Relaxed structures from a DFT study of these cases:
- (cyclopentadienyl)tris(dimethylamido)hafnium adsorbed on a full inhibitor layer of pyrrole (bound by pyrrole → C4H4N* + ½ H2; 4.7 per nm²) on bare W(110)
- the reaction [C4H3N]H* + HfCp(NMe2)3 → [C4H3N]Hf(C5H5)(NMe2)2* + HNMe2 (HfCp(NMe2)3 = (cyclopentadienyl)tris(dimethylamido)hafnium) at a full inhibitor layer of pyrrole (bound by pyrrole → C4H4N* + ½ H2; 4.7 per nm²) on bare W(110)
- the reaction HfCp(NMe2)3 → C11H22HfN3* + H* (by C-H scission; HfCp(NMe2)3 = (cyclopentadienyl)tris(dimethylamido)hafnium) at a full inhibitor layer of pyrrole (bound by pyrrole → C4H4N* + ½ H2; 4.7 per nm²) on bare W(110)
- the reaction HfCp(NMe2)3 → Hf(C5H5)(NMe2)2* + NMe2* (HfCp(NMe2)3 = (cyclopentadienyl)tris(dimethylamido)hafnium) at a full inhibitor layer of pyrrole (bound by pyrrole → C4H4N* + ½ H2; 4.7 per nm²) on bare W(110)
- (cyclopentadienyl)tris(dimethylamido)hafnium adsorbed on a full inhibitor layer of pyrrole (bound by pyrrole → C4H4N* + ½ H2; 4.7 per nm²), less one molecule per cell, on bare W(110)
- the reaction [C4H3N]H* + HfCp(NMe2)3 → [C4H3N]Hf(C5H5)(NMe2)2* + HNMe2 (HfCp(NMe2)3 = (cyclopentadienyl)tris(dimethylamido)hafnium) at a full inhibitor layer of pyrrole (bound by pyrrole → C4H4N* + ½ H2; 4.7 per nm²), less one molecule per cell, on bare W(110)
- the reaction HfCp(NMe2)3 → C11H22HfN3* + H* (by C-H scission; HfCp(NMe2)3 = (cyclopentadienyl)tris(dimethylamido)hafnium) at a full inhibitor layer of pyrrole (bound by pyrrole → C4H4N* + ½ H2; 4.7 per nm²), less one molecule per cell, on bare W(110)
- the reaction HfCp(NMe2)3 → Hf(C5H5)(NMe2)2* + NMe2* (HfCp(NMe2)3 = (cyclopentadienyl)tris(dimethylamido)hafnium) at a full inhibitor layer of pyrrole (bound by pyrrole → C4H4N* + ½ H2; 4.7 per nm²), less one molecule per cell, on bare W(110)

They can include metastable forms and reference structures, such as a clean host or a free molecule. Learned potentials proposed many of the starting structures, and made any amorphous part.

A slab (C35H47HfN9W84), relaxed in r2SCAN+rVV10 with the first 42 atoms held:
176
Lattice="12.9382 0 0 -5.9863 11.47 0 0 0 30" pbc="T T F"
W 3.862 0.273 6
W 11.586 0.819 6
W 6.373 1.365 6
W 1.159 1.912 6
W 8.883 2.458 6
W 3.669 3.004 6
W -1.545 3.55 6
W 6.179 4.096 6
W 0.965 4.643 6
W 8.69 5.189 6
W 3.476 5.735 6
W -1.738 6.281 6
W 5.986 6.827 6
W 0.772 7.374 6
W 8.497 7.92 6
W 3.283 8.466 6
W -1.931 9.012 6
W 5.793 9.558 6
W 0.579 10.104 6
W -4.635 10.651 6
W 3.09 11.197 6
W 0 0 8.235
W 7.724 0.546 8.235
W 2.51 1.092 8.235
W 10.235 1.639 8.235
W 5.021 2.185 8.235
W -0.193 2.731 8.235
W 7.531 3.277 8.235
W 2.317 3.823 8.235
W 10.042 4.37 8.235
W 4.828 4.916 8.235
W -0.386 5.462 8.235
W 7.338 6.008 8.235
W 2.124 6.554 8.235
W -3.09 7.101 8.235
W 4.635 7.647 8.235
W -0.579 8.193 8.235
W 7.145 8.739 8.235
W 1.931 9.285 8.235
W -3.283 9.832 8.235
W 4.441 10.378 8.235
W -0.772 10.924 8.235
W 8.868 2.452 10.441
W -1.723 6.291 10.449
W 3.863 0.28 10.453
W 11.581 0.821 10.477
W 6.377 1.372 10.476
W 1.139 1.898 10.486
W 3.654 3.01 10.474
W -1.549 3.534 10.493
W 6.167 4.088 10.497
W 0.939 4.623 10.457
W 8.687 5.17 10.486
W 3.468 5.719 10.475
W 5.993 6.818 10.477
W 0.784 7.373 10.46
W 8.494 7.92 10.461
W 3.306 8.465 10.464
W -1.926 9.002 10.471
W 5.802 9.548 10.461
W 0.575 10.1 10.455
W -4.63 10.642 10.458
W 3.09 11.181 10.477
W 7.745 0.573 12.623
W 10.017 4.333 12.557
W -0.387 5.496 12.633
W 2.099 6.517 12.569
W 4.63 7.629 12.64
W -3.253 9.877 12.628
W -0.783 10.889 12.641
W 2.474 1.072 12.69
W 10.208 1.604 12.663
W 4.97 2.167 12.71
W 2.277 3.802 12.657
W 7.351 5.985 12.734
W -3.078 7.099 12.677
W -0.544 8.169 12.726
W 7.144 8.682 12.658
W 1.927 9.27 12.72
W 4.437 10.326 12.728
W 6.91 11.445 12.679
W -0.215 2.826 12.849
W 7.546 3.252 12.834
W 4.879 4.93 12.757
H 3.789 6.296 13.705
C 12.157 1.423 14.328
C -3.736 8.698 14.327
C 1.189 10.861 14.309
C 4.259 3.681 14.363
C -0.749 4.233 14.536
N 10.724 1.296 14.704
C 2.361 2.314 14.722
N 2.793 3.693 14.684
C 7.438 7.171 14.702
N 7.76 8.587 14.668
C -0.576 9.348 14.726
N -0.263 10.764 14.665
C 12.811 0.212 14.815
C 3.567 1.497 14.8
C 4.739 2.375 14.834
C 8.726 6.455 14.76
C -3.141 7.444 14.8
C 0.704 8.627 14.804
C 1.786 9.616 14.814
C 5.763 10.686 14.825
C 4.471 11.343 14.76
H 10.169 3.566 14.924
C 7.653 3.16 15.025
H 8.142 1.128 15.241
N -1.965 4.105 15.247
H 1.013 5.4 15.162
H 8.796 5.498 15.248
H 3.531 0.524 15.275
H 1.475 2.125 15.317
H 6.601 6.922 15.342
H 0.773 7.685 15.332
H -1.43 9.102 15.347
H 5.839 9.717 15.281
H 0.791 0.141 15.385
C 0.004 5.089 15.376
H -2.248 7.312 15.394
H 3.657 11.06 15.418
H -0.555 11.351 15.442
H 10.439 1.815 15.532
H 5.578 2.235 15.501
H 2.509 4.266 15.471
H 7.477 9.141 15.473
H 2.605 9.551 15.515
H 3.28 7.399 15.603
N 8.05 2.019 15.727
H 6.802 4.995 15.879
C 7.224 4.022 16.05
H 4.645 5.158 16.137
C 4.151 7.781 16.125
H 4.378 8.836 16.055
C -1.949 4.783 16.425
C -0.74 5.427 16.534
N 4.784 7.053 17.045
C 7.841 2.128 17.073
H 10.14 4.742 17.091
C 4.4 5.647 17.089
H 7.701 7.572 17.243
H 11.589 0.077 17.271
C 7.342 3.394 17.311
H 3.319 5.548 17.264
H -0.421 6.045 17.36
H -5.019 10.897 17.492
H 8.314 5.963 17.583
H 8.063 1.312 17.745
H 4.932 5.126 17.886
C 8.164 6.954 18.025
H 4.32 10.553 17.961
C 5.339 10.914 18.127
H -3.791 7.399 18.237
H 7.084 3.804 18.277
N 6.276 9.809 18.261
C -5.309 10.325 18.385
H -4.589 9.519 18.523
Hf 5.654 7.939 18.799
H 11.322 0.084 19.023
N 7.324 6.894 19.214
H -5.221 11.007 19.244
H 2.89 6.484 19.381
H 2.823 9.161 19.358
H 8.216 5.124 19.925
C 3.558 7.136 19.924
C 3.521 8.552 19.916
C 7.961 6.138 20.264
H 8.899 6.614 20.582
C 4.617 6.732 20.764
C 4.554 9.023 20.761
H 4.915 5.713 20.96
H 4.793 10.057 20.957
H 7.312 6.053 21.134
C 5.239 7.899 21.275
H 6.091 7.929 21.937

A slab (C35H47HfN9W84, net moment 0.7 μB), relaxed in r2SCAN+rVV10 with the first 42 atoms held:
176
Lattice="12.9382 0 0 -5.9863 11.47 0 0 0 30" pbc="T T F"
W 3.862 0.273 6
W 11.586 0.819 6
W 6.373 1.365 6
W 1.159 1.912 6
W 8.883 2.458 6
W 3.669 3.004 6
W -1.545 3.55 6
W 6.179 4.096 6
W 0.965 4.643 6
W 8.69 5.189 6
W 3.476 5.735 6
W -1.738 6.281 6
W 5.986 6.827 6
W 0.772 7.374 6
W 8.497 7.92 6
W 3.283 8.466 6
W -1.931 9.012 6
W 5.793 9.558 6
W 0.579 10.104 6
W -4.635 10.651 6
W 3.09 11.197 6
W 0 0 8.235
W 7.724 0.546 8.235
W 2.51 1.092 8.235
W 10.235 1.639 8.235
W 5.021 2.185 8.235
W -0.193 2.731 8.235
W 7.531 3.277 8.235
W 2.317 3.823 8.235
W 10.042 4.37 8.235
W 4.828 4.916 8.235
W -0.386 5.462 8.235
W 7.338 6.008 8.235
W 2.124 6.554 8.235
W -3.09 7.101 8.235
W 4.635 7.647 8.235
W -0.579 8.193 8.235
W 7.145 8.739 8.235
W 1.931 9.285 8.235
W -3.283 9.832 8.235
W 4.441 10.378 8.235
W -0.772 10.924 8.235
W 8.865 2.451 10.435
W 0.954 4.633 10.433
W -1.728 6.29 10.446
W 3.864 0.276 10.453
W 11.575 0.818 10.462
W 6.379 1.371 10.476
W 1.144 1.905 10.482
W 3.663 3.006 10.471
W -1.546 3.551 10.486
W 6.165 4.09 10.497
W 8.681 5.17 10.478
W 3.467 5.717 10.477
W 5.989 6.823 10.48
W 0.773 7.356 10.477
W 8.492 7.923 10.464
W 3.305 8.465 10.466
W -1.928 8.998 10.476
W 5.802 9.557 10.465
W 0.574 10.094 10.457
W -4.63 10.643 10.466
W 3.09 11.183 10.481
W 10.004 4.346 12.543
W 7.744 0.581 12.622
W 2.282 3.787 12.648
W 2.089 6.505 12.576
W 4.637 7.637 12.625
W -3.257 9.87 12.639
W -0.778 10.885 12.643
W 2.495 1.07 12.705
W 10.208 1.618 12.662
W 4.973 2.174 12.709
W -0.2 2.772 12.683
W 7.351 5.987 12.738
W -3.076 7.088 12.674
W -0.539 8.161 12.733
W 7.145 8.693 12.672
W 1.936 9.266 12.719
W 4.452 10.357 12.726
W 6.931 11.455 12.697
W 7.531 3.257 12.837
W 4.868 4.928 12.757
W -0.39 5.432 12.765
H 3.777 6.293 13.674
C -0.752 1.55 14.334
C -3.744 8.691 14.333
C 1.198 10.875 14.31
C 4.225 3.697 14.378
C 10.448 0.021 14.748
N 10.744 1.44 14.689
N 2.765 3.691 14.683
C 7.461 7.134 14.715
N 7.752 8.558 14.688
C -0.57 9.37 14.727
N -0.252 10.783 14.664
C -0.13 0.305 14.817
C 2.351 2.318 14.756
C 4.718 2.388 14.838
C 8.764 6.434 14.758
C -3.119 7.442 14.786
C 0.702 8.641 14.807
C 1.792 9.625 14.81
C 5.738 10.796 14.824
C 3.545 1.51 14.851
C -0.498 5.059 14.906
C 7.634 3.198 15.02
H 10.524 4.194 15.163
H 3.513 0.539 15.331
H 8.145 1.177 15.265
H 1.436 2.134 15.303
H 8.849 5.491 15.272
H 0.756 7.703 15.34
H -1.425 9.125 15.347
H 5.803 9.843 15.321
H 0.746 0.22 15.449
H 2.382 4.313 15.39
H 6.641 6.88 15.377
H -2.218 7.317 15.372
H 3.63 11.211 15.383
H -0.55 11.376 15.434
H 10.407 2.011 15.459
H 5.569 2.262 15.492
H 7.477 9.055 15.535
H 2.621 9.551 15.496
N -1.584 4.559 15.61
H 3.345 7.169 15.594
N 8.052 2.073 15.739
H 6.755 5.032 15.85
H 1.378 5.845 15.771
C 0.42 5.367 15.934
H 4.324 8.719 15.912
C 7.197 4.07 16.033
C 4.136 7.678 16.132
H 4.566 5.151 16.471
C -1.391 4.542 16.962
C 7.853 2.207 17.084
H 8.991 7.368 17.104
H -3.823 9.782 17.124
C -0.133 5.06 17.198
N 4.721 7.118 17.209
C 7.341 3.47 17.302
H 10.675 0.755 17.392
C 4.378 5.709 17.395
H 2.722 10.695 17.399
H -2.154 4.174 17.631
H 3.318 5.598 17.658
H 8.09 1.411 17.773
H 7.595 6.54 17.779
C 8.261 7.397 17.918
N 7.518 8.652 17.91
C -4.506 9.774 17.988
H -5.041 10.725 17.991
C 11.084 0.172 18.228
H 12.17 0.236 18.159
H 0.32 5.199 18.168
H 4.979 5.264 18.185
H 2.841 9.162 18.249
N 4.643 10.269 18.179
H 7.102 3.895 18.266
C 3.195 10.2 18.258
Hf 5.59 8.516 18.569
H 8.812 7.257 18.861
H -3.878 9.732 18.893
H 10.767 0.674 19.156
H 2.811 10.682 19.172
H 6.363 5.818 20.08
H 3.736 6.407 20.107
C 5.925 6.764 20.36
C 4.54 7.078 20.369
C 6.634 7.914 20.773
C 4.397 8.414 20.802
H 7.706 8.002 20.86
H 3.468 8.953 20.905
C 5.691 8.938 21.034
H 5.918 9.945 21.354

A slab (C24H24N6W84), relaxed in r2SCAN+rVV10 with the first 42 atoms held:
138
Lattice="12.9382 0 0 -5.9863 11.47 0 0 0 25" pbc="T T F"
W 3.862 0.273 6
W 11.586 0.819 6
W 6.373 1.365 6
W 1.159 1.912 6
W 8.883 2.458 6
W 3.669 3.004 6
W -1.545 3.55 6
W 6.179 4.096 6
W 0.965 4.643 6
W 8.69 5.189 6
W 3.476 5.735 6
W -1.738 6.281 6
W 5.986 6.827 6
W 0.772 7.374 6
W 8.497 7.92 6
W 3.283 8.466 6
W -1.931 9.012 6
W 5.793 9.558 6
W 0.579 10.104 6
W -4.635 10.651 6
W 3.09 11.197 6
W 0 0 8.235
W 7.724 0.546 8.235
W 2.51 1.092 8.235
W 10.235 1.639 8.235
W 5.021 2.185 8.235
W -0.193 2.731 8.235
W 7.531 3.277 8.235
W 2.317 3.823 8.235
W 10.042 4.37 8.235
W 4.828 4.916 8.235
W -0.386 5.462 8.235
W 7.338 6.008 8.235
W 2.124 6.554 8.235
W -3.09 7.101 8.235
W 4.635 7.647 8.235
W -0.579 8.193 8.235
W 7.145 8.739 8.235
W 1.931 9.285 8.235
W -3.283 9.832 8.235
W 4.441 10.378 8.235
W -0.772 10.924 8.235
W 8.87 2.453 10.444
W 3.867 0.281 10.452
W 11.583 0.825 10.478
W 6.38 1.372 10.478
W 1.14 1.899 10.485
W 3.655 3.008 10.472
W -1.55 3.537 10.497
W 6.166 4.089 10.501
W 0.936 4.621 10.46
W 8.685 5.171 10.493
W 3.462 5.715 10.47
W -1.725 6.289 10.453
W 5.991 6.818 10.47
W 0.783 7.37 10.461
W 8.494 7.922 10.461
W 3.305 8.464 10.457
W -1.924 9.002 10.471
W 5.805 9.556 10.452
W 0.576 10.101 10.459
W -4.628 10.643 10.458
W 3.089 11.184 10.476
W 7.745 0.566 12.636
W 10.026 4.336 12.575
W -0.384 5.506 12.63
W 2.132 6.522 12.569
W 4.622 7.621 12.584
W -3.246 9.884 12.624
W -0.774 10.892 12.65
W 2.476 1.086 12.685
W 10.206 1.595 12.66
W 4.976 2.168 12.712
W 2.283 3.821 12.667
W 4.858 4.943 12.736
W 7.335 5.997 12.741
W -3.092 7.103 12.683
W -0.556 8.174 12.728
W 7.138 8.695 12.653
W 1.935 9.259 12.713
W 4.437 10.331 12.716
W 6.908 11.443 12.679
W 7.547 3.257 12.84
W -0.211 2.804 12.856
C 12.156 1.392 14.341
C -3.756 8.719 14.315
C 1.23 10.836 14.331
C 4.246 3.72 14.365
C -0.832 4.201 14.493
N 10.72 1.305 14.706
C 2.365 2.322 14.725
N 2.781 3.706 14.695
C 7.395 7.23 14.722
N 7.74 8.636 14.661
C -0.538 9.313 14.737
N -0.226 10.733 14.675
C 12.77 0.159 14.833
C 3.582 1.518 14.792
C 4.741 2.408 14.826
C 8.666 6.491 14.776
C -3.178 7.46 14.795
C 0.743 8.597 14.811
C 1.823 9.583 14.824
C 4.432 11.365 14.792
H 10.073 3.547 14.901
C 5.683 10.672 14.895
C 7.622 3.206 15.016
H 0.942 5.351 15.123
N -2.064 4.112 15.19
H 3.562 0.544 15.267
H 8.186 1.2 15.267
H 1.484 2.113 15.321
C -0.083 5.082 15.312
H 8.715 5.539 15.274
H 0.823 7.645 15.316
H 0.749 0.075 15.405
H 6.563 6.994 15.375
H -2.299 7.33 15.408
H -1.383 9.066 15.368
H 7.467 9.216 15.447
H 5.712 9.696 15.356
H 3.577 11.104 15.4
H 10.448 1.843 15.526
H 5.571 2.278 15.505
H 2.501 4.279 15.482
H 2.69 9.467 15.459
H -0.514 11.31 15.461
N 8.066 2.093 15.739
H 6.654 5.003 15.836
C 7.141 4.063 16.024
C -2.051 4.829 16.349
C -0.838 5.46 16.451
H 10.03 4.821 17.006
C 7.834 2.214 17.08
C 7.28 3.461 17.293
H -0.517 6.091 17.266
H 8.086 1.421 17.767
H 6.998 3.875 18.249

A slab (C35H47HfN9W84), relaxed in r2SCAN+rVV10 with the first 42 atoms held:
176
Lattice="12.9382 0 0 -5.9863 11.47 0 0 0 30" pbc="T T F"
W 3.862 0.273 6
W 11.586 0.819 6
W 6.373 1.365 6
W 1.159 1.912 6
W 8.883 2.458 6
W 3.669 3.004 6
W -1.545 3.55 6
W 6.179 4.096 6
W 0.965 4.643 6
W 8.69 5.189 6
W 3.476 5.735 6
W -1.738 6.281 6
W 5.986 6.827 6
W 0.772 7.374 6
W 8.497 7.92 6
W 3.283 8.466 6
W -1.931 9.012 6
W 5.793 9.558 6
W 0.579 10.104 6
W -4.635 10.651 6
W 3.09 11.197 6
W 0 0 8.235
W 7.724 0.546 8.235
W 2.51 1.092 8.235
W 10.235 1.639 8.235
W 5.021 2.185 8.235
W -0.193 2.731 8.235
W 7.531 3.277 8.235
W 2.317 3.823 8.235
W 10.042 4.37 8.235
W 4.828 4.916 8.235
W -0.386 5.462 8.235
W 7.338 6.008 8.235
W 2.124 6.554 8.235
W -3.09 7.101 8.235
W 4.635 7.647 8.235
W -0.579 8.193 8.235
W 7.145 8.739 8.235
W 1.931 9.285 8.235
W -3.283 9.832 8.235
W 4.441 10.378 8.235
W -0.772 10.924 8.235
W 8.865 2.455 10.43
W 0.956 4.637 10.427
W -1.731 6.292 10.445
W 3.862 0.269 10.457
W 11.576 0.819 10.454
W 6.376 1.371 10.472
W 1.144 1.906 10.48
W 3.663 3.004 10.464
W -1.545 3.557 10.482
W 6.163 4.092 10.495
W 8.682 5.177 10.478
W 3.467 5.719 10.475
W 5.996 6.831 10.486
W 0.774 7.355 10.48
W 8.491 7.925 10.481
W 3.304 8.464 10.457
W -1.933 8.996 10.484
W 5.809 9.554 10.479
W 0.573 10.093 10.456
W -4.633 10.634 10.479
W 3.088 11.183 10.473
W 10.009 4.361 12.544
W 7.739 0.583 12.607
W 10.204 1.624 12.649
W 2.292 3.815 12.65
W 2.119 6.51 12.573
W 4.621 7.629 12.604
W -0.778 10.882 12.64
W 2.499 1.075 12.691
W 4.983 2.169 12.711
W -0.195 2.787 12.662
W 4.851 4.932 12.721
W 7.348 5.989 12.729
W -3.063 7.09 12.683
W -0.548 8.161 12.734
W 1.953 9.26 12.703
W -3.293 9.866 12.679
W 4.453 10.37 12.699
W 6.926 11.457 12.691
W 7.534 3.256 12.83
W -0.383 5.44 12.77
W 7.168 8.689 12.791
C -0.773 1.596 14.317
C 1.229 10.868 14.292
C 4.221 3.731 14.371
C -3.873 8.73 14.416
C 10.398 0.101 14.682
N 10.728 1.508 14.672
C 2.357 2.319 14.714
N 2.761 3.696 14.679
C 8.766 6.43 14.723
C 7.457 7.116 14.749
C -0.501 9.332 14.704
N -0.218 10.755 14.657
C 5.672 10.827 14.728
C 12.76 0.328 14.772
C 3.573 1.521 14.783
C 4.732 2.418 14.819
C -3.155 7.478 14.774
H 5.047 7.785 14.784
C 0.787 8.63 14.794
C 1.853 9.637 14.801
C -0.424 5.161 14.927
N 7.655 8.553 14.9
C 7.622 3.171 15.008
H 8.155 1.154 15.198
H 10.588 4.343 15.222
H 8.871 5.474 15.212
H 5.71 9.87 15.225
H 3.572 0.547 15.253
H 1.455 2.119 15.274
H 6.646 6.699 15.33
H 0.856 7.691 15.322
H -1.346 9.055 15.312
H 3.576 11.293 15.311
H 0.662 0.245 15.437
H 10.375 2.073 15.438
H 2.365 4.307 15.389
H -2.278 7.384 15.404
H -0.498 11.328 15.449
H 5.548 2.294 15.515
H 2.706 9.578 15.465
H 3.486 7.665 15.626
N 8.045 2.033 15.699
N -1.506 4.688 15.656
C 4.559 7.468 15.732
H 1.494 5.894 15.754
H 4.676 6.374 15.81
H 6.623 4.928 15.862
C 0.524 5.446 15.934
C 7.115 3.987 16.033
H -3.926 10.53 15.975
N 5.126 8.205 16.84
H -2.286 9.156 16.885
C 7.773 2.098 17.036
C -1.282 4.661 17.003
N -3.931 10.464 17
H 8.208 5.784 17.123
H 4.69 10.626 17.051
H -1.845 10.867 17.099
C -0.007 5.149 17.211
H 2.547 1.052 17.256
C 7.211 3.335 17.282
Hf 7.092 8.793 17.285
H 0.806 0.68 17.368
C -2.561 10.082 17.374
C 1.806 0.322 17.599
H 11.413 0.661 17.636
H 8.012 1.279 17.697
H -2.035 4.308 17.692
H 3.208 8.565 17.661
C 8.095 6.536 17.883
H -2.864 7.502 17.882
C 4.172 8.112 17.939
C 5.141 11.103 17.914
H 6.916 3.714 18.248
H 0.474 5.276 18.169
H 3.959 7.063 18.204
C -3.861 7.456 18.285
N 6.28 10.335 18.4
H -2.5 9.946 18.453
H 6.019 6.185 18.606
H 1.892 0.228 18.68
C 6.942 6.739 18.677
H 4.373 11.187 18.699
H 4.539 8.619 18.83
C 8.535 8.246 19.323
C 7.217 7.795 19.574
H -0.224 0.463 19.708
C 6.594 10.841 19.722
H -3.891 9.03 19.859
H 7.5 10.405 20.134
H 6.536 8.196 20.308
H 5.769 10.641 20.425

A slab (C33H40HfN8W84), relaxed in r2SCAN+rVV10 with the first 42 atoms held:
166
Lattice="12.9382 0 0 -5.9863 11.47 0 0 0 30" pbc="T T F"
W 3.862 0.273 6
W 11.586 0.819 6
W 6.373 1.365 6
W 1.159 1.912 6
W 8.883 2.458 6
W 3.669 3.004 6
W -1.545 3.55 6
W 6.179 4.096 6
W 0.965 4.643 6
W 8.69 5.189 6
W 3.476 5.735 6
W -1.738 6.281 6
W 5.986 6.827 6
W 0.772 7.374 6
W 8.497 7.92 6
W 3.283 8.466 6
W -1.931 9.012 6
W 5.793 9.558 6
W 0.579 10.104 6
W -4.635 10.651 6
W 3.09 11.197 6
W 0 0 8.235
W 7.724 0.546 8.235
W 2.51 1.092 8.235
W 10.235 1.639 8.235
W 5.021 2.185 8.235
W -0.193 2.731 8.235
W 7.531 3.277 8.235
W 2.317 3.823 8.235
W 10.042 4.37 8.235
W 4.828 4.916 8.235
W -0.386 5.462 8.235
W 7.338 6.008 8.235
W 2.124 6.554 8.235
W -3.09 7.101 8.235
W 4.635 7.647 8.235
W -0.579 8.193 8.235
W 7.145 8.739 8.235
W 1.931 9.285 8.235
W -3.283 9.832 8.235
W 4.441 10.378 8.235
W -0.772 10.924 8.235
W 8.863 2.453 10.433
W 0.956 4.638 10.427
W -1.728 6.293 10.441
W 3.864 0.272 10.457
W 11.573 0.82 10.455
W 6.377 1.371 10.476
W 1.145 1.907 10.479
W 3.664 3.005 10.466
W -1.546 3.556 10.482
W 6.162 4.09 10.496
W 8.681 5.173 10.474
W 3.465 5.716 10.473
W 5.993 6.828 10.482
W 0.774 7.357 10.483
W 8.488 7.927 10.473
W 3.305 8.464 10.463
W -1.93 8.999 10.481
W 5.809 9.556 10.474
W 0.573 10.092 10.461
W -4.631 10.637 10.473
W 3.088 11.182 10.478
W 10.006 4.354 12.542
W 7.74 0.58 12.615
W 2.294 3.813 12.65
W 2.124 6.511 12.577
W 4.621 7.629 12.595
W -0.779 10.884 12.647
W 2.501 1.079 12.698
W 10.206 1.621 12.653
W 4.982 2.172 12.714
W -0.194 2.787 12.662
W 4.848 4.938 12.73
W 7.34 5.987 12.722
W -3.063 7.086 12.655
W -0.55 8.167 12.748
W 1.945 9.256 12.721
W -3.284 9.867 12.666
W 4.455 10.367 12.714
W 6.925 11.455 12.677
W 7.532 3.255 12.844
W -0.382 5.44 12.761
W 7.165 8.691 12.767
C -0.753 1.583 14.312
C 1.214 10.873 14.303
C 4.218 3.735 14.378
C -3.822 8.702 14.379
C 10.429 0.08 14.718
N 10.749 1.49 14.677
C 2.362 2.322 14.737
N 2.759 3.699 14.682
C 8.787 6.399 14.662
C 7.473 7.091 14.714
C -3.123 7.444 14.737
C -0.54 9.361 14.741
N -0.233 10.778 14.668
C 5.705 10.823 14.746
C -0.144 0.322 14.76
C 3.572 1.529 14.826
C 4.73 2.426 14.833
C 0.739 8.644 14.821
C 1.822 9.635 14.816
C -0.434 5.123 14.909
N 7.701 8.532 14.86
C 7.661 3.181 15.028
H 8.893 5.441 15.148
H 4.886 7.715 15.12
H 8.145 1.144 15.188
H 10.603 4.244 15.202
H 5.749 9.871 15.247
H 3.552 0.558 15.306
H 1.452 2.12 15.285
H 6.663 6.697 15.325
H 0.801 7.704 15.348
H 0.713 0.207 15.406
H 10.406 2.059 15.445
H 2.361 4.318 15.384
H -2.26 7.341 15.384
H -1.389 9.114 15.369
H 3.622 11.272 15.368
H -0.518 11.369 15.444
H 5.567 2.315 15.508
H 2.674 9.573 15.481
N -1.503 4.615 15.637
N 8.068 2.024 15.696
H 1.467 5.897 15.735
C 0.51 5.421 15.916
H 6.798 4.985 15.954
C 7.241 4.014 16.083
C 4.544 7.517 16.15
H 3.479 7.778 16.176
H 4.621 6.43 16.316
C 7.876 2.096 17.044
C -1.268 4.573 16.981
H 8.938 5.99 17.041
Hf 7.286 8.735 17.037
N 5.294 8.305 17.113
C -0.006 5.092 17.19
H 1.544 0.946 17.303
H 12.127 0.972 17.261
C 7.381 3.354 17.323
H -2.524 8.171 17.576
N 7.297 10.702 17.553
H -3.542 10.92 17.572
H 5.208 10.967 17.563
H 8.109 1.262 17.691
H -2.008 4.194 17.67
C 12.105 0.033 17.833
C 8.697 6.76 17.751
C -4.446 11.465 17.855
C -3.46 7.907 18.046
H 0.474 5.218 18.149
H 3.568 8.837 18.194
H 7.15 3.735 18.305
C 4.564 8.405 18.365
H 6.776 6.035 18.609
C 7.569 6.768 18.602
H 4.422 7.424 18.843
H 1.611 0.248 18.925
H 12.05 0.303 18.899
C -4.103 8.61 19.086
H 5.081 9.056 19.073
C 7.654 7.915 19.424
H -3.765 9.527 19.54
H 6.94 8.216 20.175
